Relaxed structures: Fm-3m ErAs(100) on F-43m CdSe(100)

9 cells of ErAs(100) on 8 of CdSe(100), with [01-1] along [001]; the film is strained by +0.4% and +0.4% in the plane and +0.1% along its normal. The learned potential PET-MAD placed the film on the substrate, for up to three pairs of terminations. DFT then relaxed up to 6 Å on each side of the interface, with the rest of the substrate held and the rest of the film rigid, and the same atoms of each slab alone.

The interface (45 As, 64 Cd, 45 Er and 64 Se atoms), relaxed in r2SCAN+rVV10:
218
Lattice="8.6421 8.6421 0 -8.6421 8.6421 0 0 0 50.4" pbc="T T F"
Cd 4.313 4.314 7.012
Cd -0.008 8.635 7.012
Cd 8.634 8.635 7.012
Cd 4.313 12.956 7.012
Se -1.885 4.318 7.13
Se 1.869 4.32 7.13
Se -6.205 8.639 7.13
Se -2.452 8.641 7.13
Se 2.437 8.639 7.13
Se 6.19 8.641 7.13
Se -1.885 12.96 7.13
Se 1.869 12.963 7.13
Cd 2.156 2.158 8.686
Cd -2.165 6.479 8.686
Cd 2.156 6.48 8.69
Cd 6.478 6.479 8.686
Cd -2.165 10.801 8.69
Cd 2.156 10.8 8.686
Cd 6.477 10.801 8.69
Cd 2.156 15.122 8.69
Se -0.004 2.148 10.237
Se -4.325 6.469 10.237
Se -0.006 6.495 10.237
Se 4.317 6.469 10.237
Se -4.327 10.816 10.237
Se -0.004 10.79 10.237
Se 4.315 10.816 10.237
Se -0.006 15.137 10.237
Cd 0 0 11.754
Cd -4.321 4.321 11.754
Cd 0 4.321 11.754
Cd 4.321 4.321 11.754
Cd -4.321 8.642 11.754
Cd 0 8.642 11.754
Cd 4.321 8.642 11.754
Cd 0 12.963 11.754
Se -2.16 4.321 13.281
Se 2.16 4.321 13.281
Se -6.482 8.642 13.281
Se -2.161 8.642 13.281
Se 2.161 8.642 13.281
Se 6.482 8.642 13.281
Se -2.16 12.963 13.281
Se 2.16 12.963 13.281
Cd -2.16 2.16 14.809
Cd 2.16 2.16 14.809
Cd -6.482 6.482 14.809
Cd -2.161 6.482 14.809
Cd 2.161 6.482 14.809
Cd 6.482 6.482 14.809
Cd -2.16 10.803 14.809
Cd 2.16 10.803 14.809
Se 0 2.16 16.337
Se -4.321 6.482 16.337
Se 0 6.482 16.337
Se 4.321 6.482 16.337
Se -4.321 10.803 16.337
Se 0 10.803 16.337
Se 4.321 10.803 16.337
Se 0 15.124 16.337
Cd 0 0 17.865
Cd -4.321 4.321 17.865
Cd 0 4.321 17.865
Cd 4.321 4.321 17.865
Cd -4.321 8.642 17.865
Cd 0 8.642 17.865
Cd 4.321 8.642 17.865
Cd 0 12.963 17.865
Se -2.16 4.321 19.392
Se 2.16 4.321 19.392
Se -6.482 8.642 19.392
Se -2.161 8.642 19.392
Se 2.161 8.642 19.392
Se 6.482 8.642 19.392
Se -2.16 12.963 19.392
Se 2.16 12.963 19.392
Cd -2.16 2.16 20.92
Cd 2.161 2.161 20.92
Cd -6.482 6.482 20.92
Cd -2.161 6.482 20.92
Cd 2.161 6.482 20.92
Cd 6.482 6.482 20.92
Cd -2.16 10.803 20.92
Cd 2.16 10.803 20.92
Se 0 2.16 22.448
Se -4.321 6.482 22.448
Se 0 6.482 22.448
Se 4.321 6.482 22.448
Se -4.321 10.803 22.448
Se 0 10.803 22.448
Se 4.321 10.803 22.448
Se 0 15.124 22.448
Cd 0 0 23.976
Cd -4.321 4.321 23.976
Cd 0 4.321 23.976
Cd 4.321 4.321 23.976
Cd -4.321 8.642 23.976
Cd 0 8.642 23.976
Cd 4.321 8.642 23.976
Cd 0 12.963 23.976
Se -6.457 8.647 25.399
Se 6.456 8.646 25.4
Se -2.151 4.452 25.491
Se 2.15 4.453 25.491
Se -2.151 12.837 25.489
Se 2.15 12.837 25.488
Se -2.177 8.646 25.637
Se 2.175 8.647 25.637
Cd -2.143 2.213 26.831
Cd 2.141 2.214 26.83
Cd -2.144 15.076 26.826
Cd 2.141 15.076 26.825
Cd -2.235 6.492 27.235
Cd 2.229 6.492 27.236
Cd -2.233 10.801 27.238
Cd 2.227 10.802 27.236
Se -0.001 1.597 28.291
Se -0.001 15.706 28.276
Se -4.566 6.205 28.608
Se 4.561 6.203 28.607
Se -4.565 11.089 28.611
Se 4.557 11.091 28.607
Se -0.003 6.433 28.763
Se -0.003 10.877 28.765
Cd -5.123 8.646 29.137
Cd 5.11 8.647 29.136
Cd -0.003 3.93 29.205
Cd -0.004 13.381 29.208
Er -0.007 0.021 31.437
As -0.005 2.949 31.704
Er -5.69 5.748 31.685
Er 5.674 5.749 31.684
As -2.852 5.792 31.725
As 2.836 5.793 31.725
As -5.783 8.662 31.704
As 5.767 8.662 31.704
As -2.851 11.533 31.725
As 2.836 11.533 31.724
Er -5.689 11.576 31.687
Er 5.674 11.576 31.684
As -0.007 14.374 31.703
Er -0.008 5.866 31.787
As -0.009 8.662 31.803
Er -0.008 11.457 31.79
Er -2.825 8.663 31.891
Er 2.808 8.663 31.89
As -0.009 0.02 34.455
As -2.887 2.89 34.551
Er -0.009 2.908 34.573
As 2.87 2.89 34.551
As -5.772 5.792 34.551
Er -2.885 5.765 34.582
As -0.009 5.78 34.625
Er 2.868 5.765 34.582
As 5.755 5.792 34.551
Er -5.796 8.662 34.582
As -2.906 8.662 34.619
Er -0.009 8.662 34.627
As 2.889 8.662 34.619
Er 5.779 8.662 34.581
As -0.008 11.544 34.626
Er -2.885 11.56 34.582
Er 2.868 11.56 34.582
Er -0.009 14.417 34.573
Er -0.009 0.02 37.439
Er -2.889 2.901 37.439
As -0.009 2.901 37.439
Er 2.872 2.901 37.439
Er -5.77 5.781 37.439
As -2.889 5.781 37.439
Er -0.009 5.781 37.439
As 2.872 5.781 37.439
Er 5.753 5.781 37.439
As -5.77 8.662 37.439
Er -2.889 8.662 37.439
As -0.009 8.662 37.439
Er 2.872 8.662 37.439
As 5.753 8.662 37.439
As -2.889 11.543 37.439
Er -0.008 11.543 37.439
As 2.872 11.543 37.439
As -0.009 14.423 37.439
As -0.01 0.023 40.327
As -2.891 2.904 40.327
As 2.871 2.904 40.327
As -5.771 5.785 40.327
As -0.01 5.785 40.327
As 5.751 5.785 40.327
As -2.891 8.665 40.327
As 2.871 8.665 40.327
As -0.01 11.546 40.327
Er -0.009 2.903 40.359
Er -2.89 5.784 40.359
Er 2.872 5.784 40.359
Er -5.771 8.664 40.359
Er -0.009 8.664 40.359
Er 5.752 8.664 40.359
Er -2.89 11.545 40.359
Er 2.871 11.545 40.359
Er -0.009 14.426 40.359
Er -0.012 0.024 43.157
Er -2.893 2.905 43.157
Er 2.869 2.905 43.157
Er -5.774 5.785 43.157
Er -0.012 5.785 43.157
Er 5.749 5.785 43.157
Er -2.893 8.666 43.157
Er 2.869 8.666 43.157
Er -0.012 11.547 43.157
As -0.01 2.905 43.304
As -2.891 5.786 43.304
As 2.871 5.786 43.304
As -5.771 8.666 43.304
As -0.01 8.666 43.304
As 5.751 8.666 43.304
As -2.891 11.547 43.304
As 2.871 11.547 43.304
As -0.01 14.428 43.304

The strained slab of Fm-3m ErAs(100) alone (45 As and 45 Er atoms), relaxed in r2SCAN+rVV10:
90
Lattice="8.6421 8.6421 0 -8.6421 8.6421 0 0 0 25.6" pbc="T T F"
As -0.009 2.899 7.018
As -2.889 5.78 7.018
As 2.872 5.78 7.018
As -5.77 8.661 7.018
As -0.009 8.661 7.018
As 5.753 8.661 7.018
As -2.889 11.541 7.018
As 2.872 11.542 7.018
As -0.009 14.422 7.018
Er -0.009 0.019 7.182
Er -2.89 2.9 7.182
Er 2.872 2.9 7.182
Er -5.77 5.78 7.182
Er -0.009 5.78 7.182
Er 5.752 5.78 7.182
Er -2.89 8.661 7.182
Er 2.872 8.661 7.182
Er -0.009 11.542 7.182
Er -0.009 2.899 9.924
Er -2.889 5.78 9.925
Er 2.872 5.78 9.925
Er -5.77 8.661 9.925
Er -0.009 8.661 9.925
Er 5.753 8.661 9.925
Er -2.889 11.541 9.925
Er 2.872 11.541 9.925
Er -0.009 14.422 9.924
As -0.009 0.019 9.957
As -2.889 2.899 9.957
As 2.872 2.899 9.957
As -5.77 5.78 9.957
As -0.009 5.78 9.957
As 5.753 5.78 9.957
As -2.889 8.661 9.957
As 2.872 8.661 9.957
As -0.009 11.541 9.957
Er -0.008 0.018 12.8
Er -2.889 2.899 12.8
As -0.008 2.899 12.8
Er 2.872 2.899 12.8
Er -5.77 5.78 12.8
As -2.889 5.78 12.8
Er -0.008 5.78 12.8
As 2.872 5.78 12.8
Er 5.753 5.78 12.8
As -5.77 8.66 12.8
Er -2.889 8.66 12.8
As -0.008 8.66 12.8
Er 2.872 8.66 12.8
As 5.753 8.66 12.8
As -2.889 11.541 12.8
Er -0.008 11.541 12.8
As 2.872 11.541 12.8
As -0.008 14.422 12.8
As -0.01 0.022 15.687
As -2.891 2.902 15.687
Er -0.009 2.901 15.72
As 2.871 2.902 15.687
As -5.771 5.783 15.687
Er -2.89 5.782 15.72
As -0.01 5.783 15.687
Er 2.872 5.782 15.72
As 5.751 5.783 15.687
Er -5.771 8.663 15.72
As -2.891 8.664 15.687
Er -0.009 8.663 15.72
As 2.871 8.664 15.687
Er 5.752 8.663 15.72
Er -2.89 11.543 15.72
As -0.01 11.545 15.687
Er 2.872 11.543 15.72
Er -0.009 14.424 15.72
Er -0.012 0.022 18.518
Er -2.893 2.903 18.518
Er 2.869 2.903 18.518
Er -5.773 5.784 18.518
Er -0.012 5.784 18.518
Er 5.749 5.784 18.518
Er -2.893 8.665 18.518
Er 2.869 8.665 18.518
Er -0.012 11.545 18.518
As -0.01 2.903 18.665
As -2.891 5.784 18.665
As 2.871 5.784 18.665
As -5.771 8.665 18.665
As -0.01 8.665 18.665
As 5.752 8.665 18.665
As -2.891 11.546 18.665
As 2.871 11.546 18.665
As -0.01 14.426 18.665

The interface (45 As, 64 Cd, 45 Er and 64 Se atoms), relaxed in r2SCAN+rVV10:
218
Lattice="8.6421 8.6421 0 -8.6421 8.6421 0 0 0 51.84" pbc="T T F"
Se 2.144 4.314 6.735
Se -2.178 8.635 6.735
Se 6.465 8.635 6.735
Se 2.143 12.956 6.735
Cd 2.156 2.676 8.619
Cd 2.163 5.965 8.608
Cd -2.165 6.997 8.619
Cd 6.477 6.997 8.619
Cd -2.158 10.286 8.608
Cd 6.484 10.286 8.608
Cd 2.156 11.319 8.619
Cd 2.163 14.607 8.608
Se -0.007 2.163 10.071
Se -4.329 6.485 10.071
Se 0 6.483 10.065
Se 4.314 6.485 10.071
Se -4.322 10.804 10.065
Se -0.008 10.806 10.071
Se 4.321 10.804 10.065
Se -0.001 15.125 10.065
Cd -4.298 4.322 11.612
Cd -0.021 4.327 11.614
Cd -8.619 8.643 11.612
Cd -4.342 8.648 11.614
Cd 0.023 8.643 11.612
Cd 4.3 8.648 11.614
Cd -4.298 12.964 11.612
Cd -0.021 12.969 11.614
Se -2.16 4.321 13.133
Se 2.16 4.321 13.133
Se -6.482 8.642 13.133
Se -2.161 8.642 13.133
Se 2.161 8.642 13.133
Se 6.482 8.642 13.133
Se -2.16 12.963 13.133
Se 2.16 12.963 13.133
Cd -2.16 2.16 14.661
Cd 2.16 2.16 14.661
Cd -6.482 6.482 14.661
Cd -2.161 6.482 14.661
Cd 2.161 6.482 14.661
Cd 6.482 6.482 14.661
Cd -2.16 10.803 14.661
Cd 2.16 10.803 14.661
Se 0 2.16 16.188
Se -4.321 6.482 16.188
Se 0 6.482 16.188
Se 4.321 6.482 16.188
Se -4.321 10.803 16.188
Se 0 10.803 16.188
Se 4.321 10.803 16.188
Se 0 15.124 16.188
Cd 0 0 17.716
Cd -4.321 4.321 17.716
Cd 0 4.321 17.716
Cd 4.321 4.321 17.716
Cd -4.321 8.642 17.716
Cd 0 8.642 17.716
Cd 4.321 8.642 17.716
Cd 0 12.963 17.716
Se -2.16 4.321 19.244
Se 2.16 4.321 19.244
Se -6.482 8.642 19.244
Se -2.161 8.642 19.244
Se 2.161 8.642 19.244
Se 6.482 8.642 19.244
Se -2.16 12.963 19.244
Se 2.16 12.963 19.244
Cd -2.16 2.16 20.771
Cd 2.161 2.161 20.771
Cd -6.482 6.482 20.771
Cd -2.161 6.482 20.771
Cd 2.161 6.482 20.771
Cd 6.482 6.482 20.771
Cd -2.16 10.803 20.771
Cd 2.16 10.803 20.771
Se 0 2.16 22.299
Se -4.321 6.482 22.299
Se 0 6.482 22.299
Se 4.321 6.482 22.299
Se -4.321 10.803 22.299
Se 0 10.803 22.299
Se 4.321 10.803 22.299
Se 0 15.124 22.299
Cd 0 0 23.827
Cd -4.321 4.321 23.827
Cd 0 4.321 23.827
Cd 4.321 4.321 23.827
Cd -4.321 8.642 23.827
Cd 0 8.642 23.827
Cd 4.321 8.642 23.827
Cd 0 12.963 23.827
Se -2.16 4.321 25.355
Se 2.16 4.321 25.355
Se -6.482 8.642 25.355
Se -2.161 8.642 25.355
Se 2.161 8.642 25.355
Se 6.482 8.642 25.355
Se -2.16 12.963 25.355
Se 2.16 12.963 25.355
Cd -1.771 6.465 26.843
Cd -2.178 10.813 26.796
Cd 2.537 10.804 26.794
Cd 1.87 2.195 26.935
Cd 2.37 6.473 26.913
Cd 1.696 15.092 26.868
Cd -1.948 2.16 26.975
Cd 6.341 6.519 26.95
Se -4.367 6.086 27.484
Se 0.167 11.097 27.886
Se -4.447 11.001 28.184
Cd -4.321 8.436 28.385
Se 0.232 6.654 28.508
Se 4.519 10.549 28.49
Se 4.355 6.092 28.641
Se -0.204 15.24 28.735
Se 0.029 2.297 28.931
Cd -3.913 4.286 29.412
Cd -0.163 9.078 29.533
Cd -0.876 12.854 29.597
Cd 3.633 8.204 29.848
Cd -0.15 4.705 30.482
Cd -8.139 8.693 30.507
Se -5.572 8.085 30.65
Se -2.485 5.886 30.7
Se -1.918 10.768 30.742
Cd -4.589 10.592 30.876
Se 1.915 9.587 31.084
As 0.669 5.276 33.114
As -2.299 2.374 33.307
As -8.085 8.197 33.261
As -2.24 13.944 33.319
As -5.207 5.219 33.394
Er -2.323 5.27 33.37
Er -5.088 8.094 33.401
As -2.228 8.19 33.431
Er 0.669 8.248 33.373
Er 3.425 10.999 33.425
As -5.192 11.082 33.384
Er 0.54 2.421 33.498
Er 3.565 5.303 33.512
As 3.597 8.08 33.487
Er -2.213 11.056 33.499
Er 6.36 8.158 33.555
As 0.589 11.14 33.555
Er 0.611 13.915 33.557
Er -2.291 2.413 36.249
As 0.627 8.142 36.246
As 0.614 2.413 36.255
Er -5.137 5.272 36.254
As -2.254 5.277 36.269
Er 0.598 5.291 36.265
As 3.48 5.26 36.282
Er -8.024 8.171 36.285
As -5.164 8.161 36.268
Er -2.258 8.155 36.251
Er 3.492 8.163 36.287
As 6.396 8.166 36.317
Er -5.129 11.026 36.282
As -2.278 11.049 36.331
Er 0.617 11.033 36.313
As 3.498 11.029 36.28
Er -2.262 13.918 36.275
As 0.611 13.957 36.31
As -2.266 2.401 39.135
Er 0.615 2.401 39.135
As -5.147 5.282 39.135
Er -2.266 5.282 39.135
As 0.615 5.282 39.135
Er 3.495 5.282 39.135
As -8.028 8.163 39.135
Er -5.147 8.163 39.135
As -2.266 8.163 39.135
Er 0.614 8.163 39.135
As 3.495 8.163 39.135
Er 6.376 8.163 39.135
As -5.147 11.043 39.135
Er -2.266 11.043 39.135
As 0.614 11.043 39.135
Er 3.495 11.043 39.135
As -2.266 13.924 39.135
Er 0.614 13.924 39.135
As 0.613 2.405 42.023
As -2.268 5.285 42.023
As 3.494 5.285 42.023
As -5.149 8.166 42.023
As 0.613 8.166 42.023
As 6.374 8.166 42.023
As -2.268 11.047 42.023
As 3.494 11.047 42.023
As 0.613 13.928 42.023
Er -2.267 2.404 42.055
Er -5.148 5.284 42.055
Er 0.614 5.284 42.055
Er -8.028 8.165 42.055
Er -2.267 8.165 42.055
Er 3.495 8.165 42.055
Er -5.148 11.046 42.055
Er 0.614 11.046 42.055
Er -2.267 13.927 42.055
Er 0.611 2.405 44.854
Er -2.27 5.286 44.854
Er 3.492 5.286 44.854
Er -5.151 8.167 44.854
Er 0.611 8.167 44.854
Er 6.372 8.167 44.854
Er -2.27 11.047 44.854
Er 3.492 11.047 44.854
Er 0.611 13.928 44.854
As -2.268 2.406 45.001
As -5.148 5.286 45.001
As 0.613 5.286 45.001
As -8.029 8.167 45.001
As -2.268 8.167 45.001
As 3.494 8.167 45.001
As -5.148 11.048 45.001
As 0.613 11.048 45.001
As -2.268 13.928 45.001
